Relaxed structures from a DFT study of the Ca vacancy on Ca-terminated C15 Al2Ca(311)

They can include metastable forms and reference structures, such as a clean host or a free molecule. Learned potentials proposed many of the starting structures, and made any amorphous part.

A slab (Al57Ca29), relaxed in r2SCAN with the first 36 atoms held:
86
Lattice="8.4672 -9.3608 0 8.4672 9.3608 0 0 0 25" pbc="T T F"
Ca 5.645 -5.106 6.5
Ca 11.29 -5.106 6.5
Ca 8.467 4.255 6.5
Al 8.467 -3.404 6.801
Al 1.411 1.276 6.801
Al 4.234 1.276 6.801
Al 7.056 1.276 6.801
Al 9.878 1.276 6.801
Al 12.701 1.276 6.801
Al 15.523 1.276 6.801
Al 5.645 5.957 6.801
Al 11.29 5.957 6.801
Ca 5.645 -1.702 7.102
Ca 11.29 -1.702 7.102
Ca 8.467 7.659 7.102
Al 8.467 -5.957 8.004
Al 5.645 3.404 8.004
Al 11.29 3.404 8.004
Ca 2.822 -0.851 8.907
Ca 8.467 -0.851 8.907
Ca 14.112 -0.851 8.907
Al 8.467 -8.51 9.208
Al 4.234 -3.829 9.208
Al 7.056 -3.829 9.208
Al 9.878 -3.829 9.208
Al 12.701 -3.829 9.208
Al 5.645 0.851 9.208
Al 11.29 0.851 9.208
Al 7.056 5.531 9.208
Al 9.878 5.531 9.208
Ca 2.822 2.553 9.509
Ca 8.467 2.553 9.509
Ca 14.112 2.553 9.509
Al 5.645 -1.702 10.411
Al 11.29 -1.702 10.411
Al 8.467 7.659 10.411
Ca 8.459 -5.954 11.343
Ca 5.652 3.385 11.361
Ca 11.29 3.422 11.357
Al 11.293 -4.252 11.588
Al 5.646 -4.238 11.648
Al 1.413 0.429 11.634
Al 7.046 0.43 11.627
Al 9.872 0.43 11.612
Al 12.695 0.446 11.597
Al 15.513 0.441 11.601
Al 8.462 5.093 11.633
Al 4.24 0.44 11.667
Ca 2.827 -2.534 11.942
Ca 8.466 -2.536 11.88
Ca 14.105 -2.546 11.865
Al 2.833 2.579 12.765
Al 8.465 2.565 12.837
Al 14.109 2.586 12.826
Ca 11.33 -1.717 13.665
Ca 8.371 7.612 13.667
Ca 5.681 -1.704 13.755
Al 12.714 -4.656 13.977
Al 9.873 -4.624 13.97
Al 8.521 0.026 13.997
Al 14.088 0.054 13.984
Al 7.067 -4.682 14.077
Al 4.252 -4.64 14.11
Al 2.74 0.062 14.12
Al 7.038 4.642 14.07
Al 9.871 4.708 14.094
Ca 8.484 -7.635 14.331
Ca 11.309 1.743 14.29
Ca 5.59 1.672 14.428
Al 8.552 -2.633 15.272
Al 14.076 -2.636 15.296
Al 2.753 -2.537 15.29
Al 2.783 2.895 15.532
Al 1.211 -0.538 16.226
Ca 8.502 2.435 16.245
Al 9.979 -0.504 16.261
Al 12.675 -0.495 16.274
Al 15.454 -0.503 16.295
Ca 14.102 2.46 16.252
Al 8.558 -5.17 16.355
Al 7.287 -0.531 16.369
Al 5.58 4.181 16.36
Al 11.32 4.321 16.429
Ca 11.304 -3.516 16.797
Ca 5.709 -3.342 16.81
Ca 8.434 5.967 16.816

A slab (Al57Ca29), relaxed in r2SCAN with the first 36 atoms held:
86
Lattice="8.4672 -9.3608 0 8.4672 9.3608 0 0 0 25" pbc="T T F"
Ca 5.645 -5.106 6.5
Ca 11.29 -5.106 6.5
Ca 8.467 4.255 6.5
Al 8.467 -3.404 6.801
Al 1.411 1.276 6.801
Al 4.234 1.276 6.801
Al 7.056 1.276 6.801
Al 9.878 1.276 6.801
Al 12.701 1.276 6.801
Al 15.523 1.276 6.801
Al 5.645 5.957 6.801
Al 11.29 5.957 6.801
Ca 5.645 -1.702 7.102
Ca 11.29 -1.702 7.102
Ca 8.467 7.659 7.102
Al 8.467 -5.957 8.004
Al 5.645 3.404 8.004
Al 11.29 3.404 8.004
Ca 2.822 -0.851 8.907
Ca 8.467 -0.851 8.907
Ca 14.112 -0.851 8.907
Al 8.467 -8.51 9.208
Al 4.234 -3.829 9.208
Al 7.056 -3.829 9.208
Al 9.878 -3.829 9.208
Al 12.701 -3.829 9.208
Al 5.645 0.851 9.208
Al 11.29 0.851 9.208
Al 7.056 5.531 9.208
Al 9.878 5.531 9.208
Ca 2.822 2.553 9.509
Ca 8.467 2.553 9.509
Ca 14.112 2.553 9.509
Al 5.645 -1.702 10.411
Al 11.29 -1.702 10.411
Al 8.467 7.659 10.411
Ca 11.29 3.403 11.348
Ca 8.468 -5.953 11.367
Ca 5.644 3.407 11.367
Al 5.655 -4.251 11.646
Al 11.29 -4.246 11.625
Al 1.41 0.445 11.626
Al 4.235 0.445 11.626
Al 7.044 0.441 11.623
Al 9.87 0.435 11.62
Al 12.709 0.435 11.62
Al 15.536 0.441 11.623
Al 8.457 5.11 11.646
Ca 2.822 -2.551 11.886
Ca 8.466 -2.53 11.893
Ca 14.113 -2.53 11.893
Al 2.822 2.6 12.778
Al 8.461 2.566 12.828
Al 14.118 2.566 12.828
Ca 5.633 -1.698 13.709
Ca 11.29 -1.718 13.728
Ca 8.48 7.663 13.709
Al 2.822 0.03 14.001
Al 8.446 0.043 14.025
Al 14.134 0.043 14.025
Al 7.029 -4.67 14.052
Al 9.879 -4.659 14.076
Al 12.699 -4.659 14.077
Al 7.082 4.691 14.053
Al 9.88 4.667 14.07
Al 12.698 4.667 14.07
Ca 11.289 1.701 14.309
Ca 8.594 -7.589 14.416
Ca 5.518 1.772 14.415
Al 2.822 -2.65 15.29
Al 8.448 -2.557 15.309
Al 14.131 -2.557 15.31
Ca 8.471 2.446 16.25
Ca 14.107 2.447 16.25
Al 1.458 -0.527 16.283
Al 4.186 -0.526 16.283
Al 9.88 -0.509 16.334
Al 12.699 -0.509 16.333
Al 7.021 -0.447 16.322
Al 15.558 -0.447 16.322
Al 8.354 -5.037 16.36
Al 11.289 4.214 16.387
Al 5.758 4.324 16.36
Ca 11.289 -3.607 16.768
Ca 5.605 -3.384 16.831
Ca 8.506 5.976 16.831

A slab (Al57Ca29), relaxed in r2SCAN with the first 36 atoms held:
86
Lattice="8.4672 -9.3608 0 8.4672 9.3608 0 0 0 25" pbc="T T F"
Ca 5.645 -5.106 6.5
Ca 11.29 -5.106 6.5
Ca 8.467 4.255 6.5
Al 8.467 -3.404 6.801
Al 1.411 1.276 6.801
Al 4.234 1.276 6.801
Al 7.056 1.276 6.801
Al 9.878 1.276 6.801
Al 12.701 1.276 6.801
Al 15.523 1.276 6.801
Al 5.645 5.957 6.801
Al 11.29 5.957 6.801
Ca 5.645 -1.702 7.102
Ca 11.29 -1.702 7.102
Ca 8.467 7.659 7.102
Al 8.467 -5.957 8.004
Al 5.645 3.404 8.004
Al 11.29 3.404 8.004
Ca 2.822 -0.851 8.907
Ca 8.467 -0.851 8.907
Ca 14.112 -0.851 8.907
Al 8.467 -8.51 9.208
Al 4.234 -3.829 9.208
Al 7.056 -3.829 9.208
Al 9.878 -3.829 9.208
Al 12.701 -3.829 9.208
Al 5.645 0.851 9.208
Al 11.29 0.851 9.208
Al 7.056 5.531 9.208
Al 9.878 5.531 9.208
Ca 2.822 2.553 9.509
Ca 8.467 2.553 9.509
Ca 14.112 2.553 9.509
Al 5.645 -1.702 10.411
Al 11.29 -1.702 10.411
Al 8.467 7.659 10.411
Ca 8.461 -5.95 11.347
Ca 5.651 3.411 11.347
Ca 11.29 3.41 11.346
Al 5.646 -4.249 11.637
Al 1.412 0.447 11.613
Al 4.233 0.447 11.613
Al 7.062 0.437 11.615
Al 9.886 0.427 11.617
Al 12.693 0.427 11.617
Al 15.517 0.437 11.615
Al 8.466 5.112 11.637
Al 11.289 -4.24 11.659
Ca 2.822 -2.529 11.889
Ca 8.47 -2.535 11.905
Ca 14.109 -2.535 11.905
Al 2.823 2.595 12.834
Al 8.491 2.574 12.807
Al 14.088 2.573 12.807
Ca 5.626 -1.681 13.708
Ca 8.486 7.679 13.709
Ca 11.29 -1.762 13.811
Al 7 -4.651 14.035
Al 8.481 0.039 14.006
Al 14.099 0.04 14.007
Al 2.822 0.094 14.022
Al 7.111 4.71 14.035
Al 4.221 -4.656 14.067
Al 9.861 -4.666 14.092
Al 4.252 4.695 14.092
Al 9.891 4.705 14.067
Ca 8.462 -7.616 14.306
Ca 5.65 1.745 14.306
Ca 11.29 1.714 14.309
Al 8.444 -2.593 15.303
Al 14.135 -2.593 15.306
Al 2.822 -2.544 15.308
Ca 8.487 2.466 16.242
Ca 14.093 2.466 16.241
Al 8.358 -5.112 16.313
Al 7.071 -0.478 16.317
Al 9.86 -0.485 16.324
Al 12.719 -0.485 16.324
Al 15.51 -0.478 16.316
Al 1.416 -0.407 16.323
Al 4.229 -0.407 16.323
Ca 2.822 2.662 16.286
Al 5.755 4.248 16.315
Al 11.29 4.278 16.388
Ca 5.623 -3.36 16.813
Ca 8.489 6 16.814

A slab (Al57Ca29), relaxed in r2SCAN with the first 36 atoms held:
86
Lattice="8.4672 -9.3608 0 8.4672 9.3608 0 0 0 25" pbc="T T F"
Ca 5.645 -5.106 6.5
Ca 11.29 -5.106 6.5
Ca 8.467 4.255 6.5
Al 8.467 -3.404 6.801
Al 1.411 1.276 6.801
Al 4.234 1.276 6.801
Al 7.056 1.276 6.801
Al 9.878 1.276 6.801
Al 12.701 1.276 6.801
Al 15.523 1.276 6.801
Al 5.645 5.957 6.801
Al 11.29 5.957 6.801
Ca 5.645 -1.702 7.102
Ca 11.29 -1.702 7.102
Ca 8.467 7.659 7.102
Al 8.467 -5.957 8.004
Al 5.645 3.404 8.004
Al 11.29 3.404 8.004
Ca 2.822 -0.851 8.907
Ca 8.467 -0.851 8.907
Ca 14.112 -0.851 8.907
Al 8.467 -8.51 9.208
Al 4.234 -3.829 9.208
Al 7.056 -3.829 9.208
Al 9.878 -3.829 9.208
Al 12.701 -3.829 9.208
Al 5.645 0.851 9.208
Al 11.29 0.851 9.208
Al 7.056 5.531 9.208
Al 9.878 5.531 9.208
Ca 2.822 2.553 9.509
Ca 8.467 2.553 9.509
Ca 14.112 2.553 9.509
Al 5.645 -1.702 10.411
Al 11.29 -1.702 10.411
Al 8.467 7.659 10.411
Ca 8.443 -5.955 11.319
Ca 5.655 3.415 11.387
Ca 11.294 3.404 11.355
Al 5.649 -4.242 11.625
Al 11.297 -4.235 11.62
Al 1.417 0.444 11.609
Al 7.046 0.445 11.629
Al 9.881 0.431 11.615
Al 12.705 0.426 11.604
Al 15.523 0.421 11.6
Al 4.236 0.455 11.627
Al 8.465 5.109 11.666
Ca 14.123 -2.553 11.883
Ca 2.832 -2.541 11.904
Ca 8.464 -2.528 11.884
Al 14.102 2.549 12.825
Al 2.8 2.591 12.755
Al 8.474 2.561 12.861
Ca 5.653 -1.699 13.732
Ca 11.306 -1.743 13.712
Ca 8.495 7.647 13.714
Al 7.056 -4.692 14.043
Al 9.833 -4.633 13.954
Al 8.482 0.038 14.013
Al 14.129 -0.009 14.009
Al 2.815 0.156 14.042
Al 4.266 -4.693 14.079
Al 4.229 4.671 14.079
Al 7.069 4.684 14.143
Al 9.901 4.691 14.093
Ca 8.46 -7.634 14.273
Ca 11.32 1.695 14.297
Ca 5.587 1.779 14.409
Al 14.154 -2.587 15.211
Al 2.862 -2.598 15.292
Al 8.482 -2.61 15.313
Al 2.673 2.776 15.519
Ca 8.622 2.407 16.226
Al 8.52 -5.202 16.324
Al 9.928 -0.539 16.32
Al 15.548 -0.495 16.326
Al 1.448 -0.393 16.288
Al 4.22 -0.448 16.303
Al 7.076 -0.444 16.333
Ca 14.111 2.417 16.256
Al 12.732 -0.574 16.357
Al 11.328 4.245 16.421
Ca 11.253 -3.589 16.735
Ca 5.669 -3.394 16.815
Ca 8.63 6.045 16.801

A slab (Al57Ca29), relaxed in r2SCAN with the first 36 atoms held:
86
Lattice="8.4672 -9.3608 0 8.4672 9.3608 0 0 0 25" pbc="T T F"
Ca 5.645 -5.106 6.5
Ca 11.29 -5.106 6.5
Ca 8.467 4.255 6.5
Al 8.467 -3.404 6.801
Al 1.411 1.276 6.801
Al 4.234 1.276 6.801
Al 7.056 1.276 6.801
Al 9.878 1.276 6.801
Al 12.701 1.276 6.801
Al 15.523 1.276 6.801
Al 5.645 5.957 6.801
Al 11.29 5.957 6.801
Ca 5.645 -1.702 7.102
Ca 11.29 -1.702 7.102
Ca 8.467 7.659 7.102
Al 8.467 -5.957 8.004
Al 5.645 3.404 8.004
Al 11.29 3.404 8.004
Ca 2.822 -0.851 8.907
Ca 8.467 -0.851 8.907
Ca 14.112 -0.851 8.907
Al 8.467 -8.51 9.208
Al 4.234 -3.829 9.208
Al 7.056 -3.829 9.208
Al 9.878 -3.829 9.208
Al 12.701 -3.829 9.208
Al 5.645 0.851 9.208
Al 11.29 0.851 9.208
Al 7.056 5.531 9.208
Al 9.878 5.531 9.208
Ca 2.822 2.553 9.509
Ca 8.467 2.553 9.509
Ca 14.112 2.553 9.509
Al 5.645 -1.702 10.411
Al 11.29 -1.702 10.411
Al 8.467 7.659 10.411
Ca 8.455 -5.953 11.345
Ca 5.649 3.426 11.361
Ca 11.286 3.384 11.35
Al 5.625 -4.266 11.608
Al 7.053 0.432 11.62
Al 9.883 0.425 11.616
Al 12.685 0.422 11.638
Al 15.525 0.421 11.622
Al 1.429 0.46 11.597
Al 4.237 0.459 11.604
Al 8.463 5.1 11.624
Al 11.296 -4.231 11.657
Ca 2.827 -2.546 11.874
Ca 8.456 -2.534 11.86
Ca 14.108 -2.531 11.948
Al 14.082 2.537 12.837
Al 2.829 2.626 12.844
Al 8.488 2.561 12.831
Ca 8.586 7.63 13.646
Ca 5.576 -1.712 13.663
Ca 11.273 -1.705 13.801
Al 6.991 -4.683 14.006
Al 9.799 -4.663 14.009
Al 8.421 0.018 13.985
Al 2.852 0.112 13.995
Al 7.15 4.714 14.049
Al 14.18 -0.01 14.066
Al 9.917 4.655 14.08
Al 12.684 4.65 14.07
Al 12.632 -4.569 14.223
Ca 8.487 -7.631 14.301
Ca 11.268 1.681 14.337
Ca 5.637 1.77 14.322
Al 8.271 -2.599 15.136
Al 2.849 -2.604 15.311
Al 14.259 -2.553 15.264
Al 15.692 -0.5 16.244
Al 1.466 -0.452 16.268
Al 6.981 -0.487 16.274
Al 4.245 -0.43 16.278
Ca 8.5 2.397 16.288
Ca 14.169 2.43 16.261
Ca 2.813 2.674 16.34
Al 5.755 4.303 16.34
Al 8.408 -5.085 16.371
Al 10.549 -3.447 16.353
Al 9.699 -0.663 16.371
Al 11.317 4.208 16.408
Ca 5.599 -3.384 16.811
Ca 8.523 5.989 16.797

A slab (Al57Ca29), relaxed in r2SCAN with the first 36 atoms held:
86
Lattice="8.4672 -9.3608 0 8.4672 9.3608 0 0 0 25" pbc="T T F"
Ca 5.645 -5.106 6.5
Ca 11.29 -5.106 6.5
Ca 8.467 4.255 6.5
Al 8.467 -3.404 6.801
Al 1.411 1.276 6.801
Al 4.234 1.276 6.801
Al 7.056 1.276 6.801
Al 9.878 1.276 6.801
Al 12.701 1.276 6.801
Al 15.523 1.276 6.801
Al 5.645 5.957 6.801
Al 11.29 5.957 6.801
Ca 5.645 -1.702 7.102
Ca 11.29 -1.702 7.102
Ca 8.467 7.659 7.102
Al 8.467 -5.957 8.004
Al 5.645 3.404 8.004
Al 11.29 3.404 8.004
Ca 2.822 -0.851 8.907
Ca 8.467 -0.851 8.907
Ca 14.112 -0.851 8.907
Al 8.467 -8.51 9.208
Al 4.234 -3.829 9.208
Al 7.056 -3.829 9.208
Al 9.878 -3.829 9.208
Al 12.701 -3.829 9.208
Al 5.645 0.851 9.208
Al 11.29 0.851 9.208
Al 7.056 5.531 9.208
Al 9.878 5.531 9.208
Ca 2.822 2.553 9.509
Ca 8.467 2.553 9.509
Ca 14.112 2.553 9.509
Al 5.645 -1.702 10.411
Al 11.29 -1.702 10.411
Al 8.467 7.659 10.411
Ca 8.457 -5.959 11.339
Ca 5.645 3.401 11.327
Ca 11.299 3.402 11.339
Al 5.645 -4.25 11.64
Al 11.272 -4.243 11.64
Al 1.403 0.432 11.628
Al 4.225 0.441 11.614
Al 7.065 0.441 11.614
Al 9.886 0.432 11.628
Al 12.694 0.429 11.624
Al 15.53 0.429 11.624
Al 8.484 5.118 11.641
Ca 2.824 -2.532 11.896
Ca 8.465 -2.533 11.897
Ca 14.111 -2.542 11.9
Al 2.805 2.589 12.816
Al 8.486 2.589 12.815
Al 14.112 2.55 12.816
Ca 5.645 -1.663 13.705
Ca 11.259 -1.747 13.819
Ca 8.497 7.614 13.819
Al 12.683 -4.681 14.024
Al 4.264 -4.646 14.021
Al 7.024 -4.647 14.021
Al 2.83 0.066 14.011
Al 8.46 0.066 14.011
Al 7.072 4.681 14.023
Al 9.842 -4.661 14.064
Al 14.112 0.022 14.054
Al 9.916 4.7 14.063
Ca 8.471 -7.632 14.318
Ca 11.287 1.728 14.317
Ca 5.645 1.772 14.309
Al 14.112 -2.561 15.137
Al 2.846 -2.55 15.31
Al 8.443 -2.55 15.31
Ca 14.112 2.488 16.231
Al 8.376 -5.083 16.316
Al 1.464 -0.394 16.348
Al 4.228 -0.411 16.332
Al 7.062 -0.412 16.332
Al 9.826 -0.393 16.348
Ca 2.807 2.682 16.275
Ca 8.481 2.683 16.273
Al 5.645 4.323 16.285
Al 11.38 4.278 16.316
Al 12.675 -0.479 16.362
Al 15.55 -0.477 16.36
Ca 5.644 -3.346 16.796
Ca 14.118 -2.581 18.14
